Relaxed structures: amorphous Zr59Nb34Ba7 oxide

A learned potential made each cell by melting and quenching, and DFT then relaxed it at 0 K.

A cell of the glass, with its volume free (Ba2Nb12O70Zr19), relaxed in r2SCAN+rVV10:
103
Lattice="11.162 0 0 0 11.162 0 0 0 11.162" pbc="T T T"
Zr 9.445 1.488 0.075
O 10.883 3.099 0.2
O 7.228 6.121 0.268
O 1.919 1.083 0.377
O 2.492 3.701 0.481
Nb 6.526 2.77 0.585
Nb 0.156 7.05 0.59
O 5.219 10.247 0.753
Zr 4.023 8.193 0.888
O 10.665 0.004 1.037
O 7.57 1.041 1.153
O 4.888 3.823 1.243
O 9.591 7.33 1.22
O 4.432 6.189 1.348
Nb 7.664 7.514 1.29
O 1.51 8.2 1.36
O 4.173 1.11 1.749
O 0.337 5.551 1.685
Zr 2.849 2.652 2.143
O 5.891 8.276 2.121
O 9.561 2.069 2.158
Zr 10.643 3.889 2.414
O 6.878 2.996 2.491
O 3.58 9.27 2.629
O 0.92 2.436 2.74
O 2.777 4.839 2.839
Zr 5.031 10.681 2.778
Zr 11.014 0.57 2.948
O 6.713 5.742 2.91
Nb 4.961 5.005 2.95
Nb 7.887 1.428 3.165
O 8.005 8.006 3.275
O 6.938 11.007 3.309
Zr 1.651 9.007 3.383
O 10.982 9.758 3.43
O 1.879 0.166 3.464
O 4.252 3.14 3.551
O 9.009 4.386 3.551
O 4.587 6.663 3.961
O 1.227 7.229 4.15
Nb 6.286 7.631 4.077
O 9.391 0.729 4.207
O 0.349 4.395 4.27
Nb 1.804 5.469 4.302
O 4.435 0.645 4.442
Nb 7.67 4.751 4.826
O 7.144 2.232 4.879
O 5.757 4.437 4.888
O 5.931 9.116 5.162
O 2.497 9.466 5.174
Nb 2.674 0.399 5.265
Zr 4.85 2.654 5.435
O 7.419 6.561 5.363
Ba 9.356 9.208 5.355
O 2.706 2.265 5.703
O 2.881 5.07 5.742
O 0.894 0.166 6.207
O 8.188 4.013 6.413
O 7.674 11.037 6.514
Nb 7.884 1.712 6.687
O 5.664 1.256 6.78
O 0.418 8.351 6.789
O 3.558 10.953 6.838
O 9.744 1.696 7.033
Zr 5.701 10.263 7.08
O 0.644 5.164 7.221
Zr 2.178 9.258 7.197
O 4.382 3.404 7.323
Zr 2.248 3.871 7.315
O 4.358 8.656 7.51
Nb 11.153 0.657 7.799
O 9.97 10.319 7.921
O 1.051 2.371 8.096
Zr 0.271 6.822 8.13
O 7.304 2.334 8.344
O 9.393 7.326 8.371
O 2.239 7.561 8.364
O 7.079 9.408 8.504
Zr 5.193 2.091 8.69
O 1.396 10.508 8.688
O 4.98 5.888 8.91
Ba 7.658 5.097 8.957
Nb 4.139 7.48 9.022
O 5.129 11.03 8.99
Zr 9.048 9.098 9.217
O 2.511 4.329 9.259
O 3.357 1.824 9.565
O 11.023 0.98 9.826
O 8.475 0.026 10.072
O 5.594 3.705 10.077
O 0.232 6.202 10.126
Zr 1.372 2.68 10.209
O 5.18 8.41 10.294
O 10.811 8.835 10.398
Zr 6.612 10.422 10.359
O 3.135 6.867 10.603
O 5.775 1.314 10.693
Zr 0.859 10.405 10.718
Zr 3.972 4.904 10.782
O 2.808 9.784 10.904
Zr 3.787 0.402 10.956
O 8.143 3.22 10.981
O 7.829 8.861 11.099

A cell of the glass, with its volume free (Ba3Nb10O66Zr19), relaxed in r2SCAN+rVV10:
98
Lattice="10.9808 0 0 0 10.9808 0 0 0 10.9808" pbc="T T T"
O 3.83 4.502 0.199
O 4.677 9.765 0.171
O 9.844 0.33 0.332
Zr 0.714 7.09 0.303
O 6.537 4.187 0.383
O 6.603 0.77 0.642
O 1.727 2.65 0.879
Zr 8.506 4.811 0.884
O 7.828 8.786 0.981
O 0.089 9.029 1.082
O 9.824 6.454 1.177
Zr 8.173 10.803 1.248
O 9.988 3.222 1.26
Zr 3.671 2.67 1.504
Zr 5.198 5.676 1.498
O 7.162 6.343 1.664
O 2.002 6.638 1.701
Nb 4.164 10.131 1.973
O 4.286 0.917 2.362
Zr 8.57 7.623 2.53
O 2.453 9.454 2.457
O 4.756 3.991 2.562
O 8.441 1.151 2.734
O 8.346 4.313 2.887
O 9.231 9.645 2.983
O 5.315 9.317 3.07
Zr 0.509 10.027 3.148
O 4.452 6.697 3.166
Zr 9.557 2.791 3.277
O 10.96 1.042 3.456
O 2.586 2.469 3.471
Zr 2.452 7.233 3.551
O 0.649 8.2 3.914
O 7.143 7.652 3.962
O 9.607 6.682 4.17
O 0.126 3.495 4.461
Zr 8.753 0.235 4.627
O 6.783 0.109 4.689
Nb 1.427 1.852 4.728
O 1.844 5.842 4.843
Nb 5.475 7.95 4.782
O 1.788 10.877 4.848
O 3.466 8.497 4.944
O 8.727 2.192 5.067
Ba 4.083 4.273 5.07
O 10.38 9.944 5.117
Ba 7.693 5.02 5.304
Nb 10.258 7.889 5.425
O 5.492 6.386 5.698
O 6.018 2.766 5.934
O 4.005 0.654 5.977
Nb 5.82 0.972 6.028
O 2.006 3.038 6.115
Zr 0.724 4.645 6.123
O 8.619 8.295 6.135
O 5.786 9.2 6.208
O 10.929 1.346 6.308
Zr 3.049 9.876 6.428
O 0.919 8.86 6.655
O 10.748 6.649 6.803
O 8.814 10.791 6.831
Nb 10.934 10.63 6.968
O 9.984 4.377 7.152
Zr 7.414 9.348 7.605
O 1.76 0.059 7.71
O 6.432 0.417 7.718
O 1.968 5.44 7.726
O 3.162 8.322 7.759
O 7.508 4.637 7.943
Ba 8.877 2.185 8.003
Zr 1.344 7.377 8.134
Zr 9.253 5.785 8.569
O 8.292 7.736 8.592
O 4.758 4.975 8.684
O 5.743 8.352 8.756
O 10.385 10.22 8.785
O 4.015 10.665 8.847
O 2.657 3.097 8.879
O 6.438 2.488 9.267
Zr 2.582 1.137 9.362
Nb 6.361 4.324 9.406
O 10.812 6.721 9.424
O 0.385 1.821 9.549
Nb 2.965 4.822 9.473
Zr 3.991 8.466 9.636
O 7.349 10.015 9.675
Zr 5.766 0.514 9.84
O 2.675 6.774 9.824
O 1.336 8.698 9.881
O 9.549 4.192 9.986
O 7.71 5.891 10.086
Zr 7.033 7.871 10.312
O 1.167 4.846 10.515
Nb 0.243 10.265 10.527
O 4.131 1.643 10.653
Nb 0.277 3.203 10.814
O 5.154 7.115 10.932
O 1.835 0.088 10.964

A cell of the glass, with its volume free (Ba2Nb10O65Zr19), relaxed in r2SCAN+rVV10:
96
Lattice="10.7986 0 0 0 10.7986 0 0 0 10.7986" pbc="T T T"
O 10.071 0.412 0.042
O 8.119 1.956 0.136
Zr 7.512 7.673 0.138
O 3.798 6.787 0.256
Nb 10.04 2.471 0.367
O 2.694 0.281 0.482
O 5.7 3.279 0.731
O 8.877 4.177 0.738
O 6.665 5.838 0.736
O 0.522 4.035 0.769
Zr 4.387 4.867 0.794
Nb 10.083 5.758 0.976
O 8.282 9.53 1.113
Zr 2.179 7.407 1.428
O 0.134 7.431 1.706
O 0.55 9.903 1.754
O 2.548 5.263 2.049
O 8.59 7.097 1.969
O 5.993 8.16 2.036
O 10.521 2.105 2.11
O 2.396 2.245 2.334
Nb 9.853 8.957 2.279
O 3.185 8.904 2.358
Zr 2.494 0.142 2.462
Nb 1.184 3.574 2.756
O 5.066 5.213 2.763
Zr 6.897 6.173 2.876
O 4.428 0.157 3.023
O 10.351 4.889 2.951
O 7.764 4.449 3.35
Nb 5.013 9.067 3.325
Ba 5.911 2.375 3.646
O 9.203 10.38 3.646
O 1.817 7.067 3.713
Zr 3.449 5.68 3.947
O 1.095 0.322 3.995
O 9.985 8.126 4.001
O 8.607 2.147 4.345
O 2.285 4.038 4.262
O 6.394 9.858 4.284
O 0.191 2.839 4.424
O 4.48 7.526 4.445
Nb 10.273 1.013 4.54
O 7.268 7.24 4.503
Nb 9.14 3.994 4.589
Zr 8.126 8.914 4.956
Zr 0.477 7.025 5.246
O 4.702 4.459 5.343
O 10.301 5.328 5.6
O 3.455 9.655 5.632
O 2.991 1.804 5.734
O 7.872 4.672 5.931
O 2.55 5.932 5.891
O 6.424 2.375 6.183
Zr 2.935 3.839 6.343
O 10.398 0.446 6.358
Zr 3.509 7.701 6.375
O 9.408 8.08 6.427
O 7.715 10.177 6.585
O 9.621 3.055 6.675
O 1.454 8.046 6.682
Nb 3.197 0.319 6.764
Zr 6.034 4.238 7.111
O 5.021 6.471 7.264
O 4.852 0.467 7.542
Zr 6.853 1.065 7.545
Zr 9.332 4.927 7.57
O 1.39 3.425 7.672
O 4.242 3.444 7.716
Zr 9.369 9.563 7.727
Zr 10.735 1.996 7.903
O 1.956 0.504 8.209
O 0.054 6.09 8.17
O 3.413 8.28 8.349
O 8.889 0.766 8.548
O 7.547 5.14 8.476
O 6.664 2.777 8.702
O 2.665 5.865 8.746
O 0.275 9.357 8.736
Zr 1.359 7.511 8.812
Nb 4.581 6.788 9.123
O 9.926 3.606 9.173
O 8.385 9.078 9.421
O 6.494 0.231 9.644
Zr 1.429 4.384 9.573
O 5.246 5.059 9.607
O 5.952 7.887 9.701
Ba 4.287 1.729 9.897
O 0.786 2.025 9.928
Zr 1.13 10.533 10.23
Zr 7.167 4.022 10.314
Nb 8.149 0.054 10.376
O 9.086 6.521 10.37
O 3.002 3.808 10.577
O 0.889 6.17 10.623
O 1.792 8.592 10.571

A cell of the glass, with its volume free (Ba2Nb12O70Zr19), relaxed in r2SCAN+rVV10:
103
Lattice="11.0893 0 0 0 11.0893 0 0 0 11.0893" pbc="T T T"
O 7.673 4.64 0.029
Zr 5.133 4.083 0.076
O 5.752 6.35 0.226
Zr 2.992 6.977 0.283
Nb 10.813 7.409 0.338
O 4.126 8.805 0.425
O 0.997 2.946 0.484
O 8.96 2.497 0.591
O 6.44 2.472 0.682
Zr 6.264 9.503 0.745
O 2.261 0.252 0.841
O 1.054 5.885 0.864
O 7.698 10.909 0.94
Nb 3.193 9.973 1.609
O 1.808 8.469 1.686
O 4.914 10.794 1.711
Nb 0.787 4.189 1.806
Nb 7.807 3.697 1.901
O 9.849 4.484 1.905
O 5.764 4.328 2.032
O 3.776 6.434 2.079
O 10.422 7.481 2.181
O 6.569 8.246 2.168
Zr 5.764 6.423 2.418
Ba 9.804 0.384 2.491
O 2.515 4.047 2.536
O 7.774 5.571 2.735
Ba 4.91 1.986 2.993
O 7.705 2.454 3.162
O 0.243 2.63 3.248
O 0.644 5.537 3.527
Zr 9.589 5.944 3.581
Zr 1.056 8.012 3.636
O 3.252 9.712 3.592
O 8.22 10.215 4.081
Zr 2.523 5.063 4.305
O 5.561 6.139 4.437
O 0.69 9.875 4.457
O 2.484 7.052 4.588
O 10.371 7.559 4.63
O 5.487 0.061 4.808
O 3.657 3.341 4.84
O 9.654 4.242 4.788
Nb 10.88 2.685 5.045
O 5.632 8.67 5.018
O 9.618 1.369 5.251
Nb 4.037 9.796 5.314
Nb 7.012 10.156 5.348
O 8.304 6.337 5.442
O 1.381 4.058 5.826
O 3.092 0.301 5.888
O 1.09 1.511 5.907
Nb 6.229 6.866 5.998
Zr 1.112 10.472 6.294
Zr 2.941 2.426 6.423
O 7.669 8.543 6.414
Zr 9.718 7.657 6.538
O 2.816 9.046 6.547
Zr 8.647 4.609 6.594
O 7.655 2.745 6.723
O 6.588 5.042 6.699
O 0.419 8.439 6.841
O 4.628 6.844 6.869
O 4.869 1.678 7.026
O 7.602 10.978 7.031
O 10.244 3.161 7.091
O 10.282 5.855 7.198
O 5.293 9.92 7.307
Zr 9.05 1.337 7.392
O 4.006 4.029 7.398
O 10.552 11.059 7.417
Zr 5.937 3.332 7.674
Zr 0.713 4.422 7.854
O 2.011 5.984 7.903
O 6.8 7.354 8.262
Zr 1.954 8.057 8.263
Nb 5.041 0.328 8.417
O 1.874 2.773 8.428
O 9.294 8.728 8.388
Zr 4.02 5.741 8.513
Nb 7.485 9.216 8.501
O 8.369 4.878 8.736
O 1.276 9.936 8.705
O 3.414 0.435 9.187
O 6.167 1.879 9.157
O 8.847 2.388 9.214
O 5.748 4.73 9.258
O 3.638 7.598 9.298
O 8.738 11.008 9.271
Nb 10.655 10.408 9.436
O 10.963 4.439 9.693
O 6.25 10.512 9.708
Zr 7.305 6.398 10.027
O 0.153 0.85 10.159
Nb 9.262 3.939 10.186
O 1.217 7.577 10.156
Zr 2.153 1.789 10.327
O 7.441 8.465 10.354
O 3.441 5.21 10.457
Zr 7.58 1.231 10.618
O 9.395 6.528 10.669
O 10.459 9.275 10.992
O 3.778 2.622 11.082

A cell of the glass, with its volume free (Ba2Nb10O65Zr19), relaxed in r2SCAN+rVV10:
96
Lattice="11.0448 0 0 0 11.0448 0 0 0 11.0448" pbc="T T T"
Nb 9.023 5.092 0.105
O 10.446 9.374 0.076
Zr 3.247 6.709 0.348
O 10.217 1.476 0.363
O 3.737 4.595 0.436
Nb 6.227 0.578 0.635
O 4.156 0.502 0.686
O 2.141 2.319 0.692
O 2.709 8.761 0.709
O 6.123 2.463 0.766
O 5.023 7.438 1.074
Nb 1.158 9.638 1.073
Zr 9.47 8.111 1.357
O 8.869 3.753 1.475
O 7.456 7.919 1.473
O 9.918 6.1 1.562
Zr 0.405 1.881 1.785
O 0.547 3.984 1.818
O 2.275 6.107 1.905
O 6.268 10.274 2.002
Zr 2.584 4.139 2.061
O 0.329 8.336 2.202
O 1.077 10.978 2.384
O 5.675 4.458 2.549
O 7.649 1.238 2.596
Zr 7.202 3.236 2.602
O 9.132 9.773 2.632
Zr 5.653 8.426 2.689
Zr 10.063 4.721 3.155
O 2.024 2.424 3.402
O 10.474 2.421 3.57
Nb 7.89 10.721 3.631
O 6.183 6.745 3.784
O 4.022 8.657 3.798
O 3.399 4.725 3.932
O 8.308 4.25 3.957
O 9.219 6.815 4.114
O 7.163 8.949 4.21
Zr 5.381 4.989 4.454
O 6.107 0.247 4.592
O 0.489 4.708 4.567
Ba 0.078 9.169 4.585
O 6.072 3.037 4.705
Nb 0.887 2.425 4.896
Nb 7.691 7.254 5.037
O 9.042 10.986 5.104
Zr 2.176 5.397 5.457
O 0.851 0.662 5.699
O 1.83 7.393 5.729
Zr 3.771 8.282 5.702
Nb 5.975 1.512 5.879
O 4.208 6.119 5.889
O 2.22 3.31 5.985
O 6.839 5.798 6.038
O 10.454 2.78 6.287
O 8.603 8.022 6.545
O 3.438 10.085 6.548
Zr 9.773 1.03 6.736
O 7.7 1.901 6.684
O 5.593 8.309 6.666
O 4.378 1.995 6.767
O 6.184 0.065 7.369
Ba 8.668 4.31 7.39
O 2.066 5.293 7.545
Zr 1.877 10.918 7.633
Zr 3.182 3.258 7.818
Zr 5.35 6.508 7.784
O 1.29 8.961 7.882
O 3.569 7.655 8.012
O 10.927 11.017 8.043
O 4.799 4.5 8.127
O 10.579 6.922 8.136
Nb 1.606 7.158 8.192
Zr 4.945 9.805 8.273
Nb 8.945 7.796 8.442
O 1.988 1.759 8.525
O 7.365 6.61 8.544
O 9.174 1.47 8.679
Zr 7.183 1.214 8.826
O 8.88 9.539 8.936
O 6.803 3.077 9.137
O 3.283 10.631 9.117
O 5.939 8.579 9.46
O 4.012 2.58 9.712
O 9.837 4.439 9.745
O 5.675 0.214 9.839
O 4.974 6.171 9.9
Zr 10.085 0.105 10.005
O 1.745 6.834 9.976
Zr 5.364 4.09 10.224
Nb 2.962 1.134 10.478
O 8.861 7.147 10.502
O 1.231 0.01 10.618
Zr 6.613 7.226 10.743
O 7.908 0.4 10.758
O 7.103 5.156 10.989

A cell of the glass, with its volume free (Ba2Nb12O70Zr19), relaxed in r2SCAN+rVV10:
103
Lattice="11.0423 0 0 0 11.0423 0 0 0 11.0423" pbc="T T T"
O 3.048 3.827 0.099
O 6.288 0.183 0.202
O 7.987 2.255 0.275
O 1.532 5.789 0.269
Zr 8.16 6.678 0.804
O 2.818 8.133 0.838
O 5.251 9.01 0.854
O 1.9 0.339 1.004
Nb 4.507 6.998 1.117
O 10.429 0.738 1.248
Zr 9.326 3.572 1.273
O 6.303 6.657 1.637
O 0.459 8.923 1.567
O 0.283 3.38 1.678
O 8.058 10.592 1.701
Zr 2.083 4.484 1.833
Nb 9.745 9.528 2.041
Zr 2.353 9.683 2.149
O 9.012 5.356 2.221
Zr 5.937 10.531 2.176
O 5.16 1.351 2.281
O 3.658 5.923 2.368
O 8.837 7.928 2.443
Zr 0.969 1.511 2.593
O 2.644 2.704 2.713
O 8.651 2.457 2.766
O 5.233 4.116 3.116
O 4.137 10.11 3.113
O 1.186 5.557 3.294
O 1.5 10.901 3.538
O 9.801 10.451 3.59
Nb 4.757 2.489 3.76
O 2.32 8.318 3.833
O 6.977 10.579 3.997
Zr 9.114 6.427 4.134
O 5.078 7.704 4.081
Zr 8.414 1.132 4.163
O 10.78 1.815 4.356
Zr 5.216 5.754 4.449
O 10.911 7.496 4.479
Nb 1.594 6.717 4.63
O 6.346 1.932 4.709
O 10.154 4.615 4.673
O 7.295 5.609 4.881
Zr 3.965 9.146 4.934
O 8.002 7.969 5.059
O 3.506 2.239 5.169
O 3.191 5.415 5.208
O 8.57 2.559 5.741
Nb 10.464 3.144 5.654
O 5.255 4.079 5.775
Zr 7.416 9.62 5.833
Ba 0.514 10.203 5.866
O 8.978 10.971 5.925
O 3.143 10.703 6.152
O 9.472 6.433 6.294
O 2.893 7.978 6.34
O 5.451 9.64 6.258
O 1.037 6.181 6.447
O 1.178 3.331 6.496
Zr 3.34 3.725 6.583
O 5.42 6.757 6.566
Zr 6.673 2.877 6.651
Zr 7.472 6.539 6.86
O 6.917 0.628 7.076
Zr 4.693 0.306 7.191
O 10.467 1.634 7.314
O 4.849 2.335 7.563
O 9.95 4.168 7.596
O 7.135 4.646 7.686
Nb 10.733 6.106 7.684
Nb 3.897 7.181 7.735
O 7.662 8.45 7.665
Nb 8.861 0.631 7.852
O 3.869 5.278 8.076
O 9.847 10.061 8.081
O 7.924 2.466 8.506
Zr 0.516 2.945 8.598
O 2.597 3.346 8.643
O 8.803 6.231 8.717
O 10.966 7.709 8.657
O 4.915 8.217 8.84
O 0.837 5.03 8.953
Nb 8.531 4.228 9.137
O 4.661 10.891 9.079
O 2.463 7.056 9.181
Zr 9.083 8.53 9.277
O 7.709 10.59 9.355
O 1.275 1.348 9.581
O 9.766 0.989 9.725
Nb 2.686 5.061 9.725
Zr 5.925 9.523 10.007
O 1.202 9.619 10.016
O 10.074 3.567 10.094
Ba 4.793 2.134 10.45
O 7.444 8.128 10.497
Nb 0.428 0.107 10.642
O 4.37 5.993 10.651
Zr 0.993 7.672 10.702
O 7.952 4.833 10.869
O 9.683 9.872 10.947
Nb 8.314 0.483 11.029
O 9.971 7.301 10.961
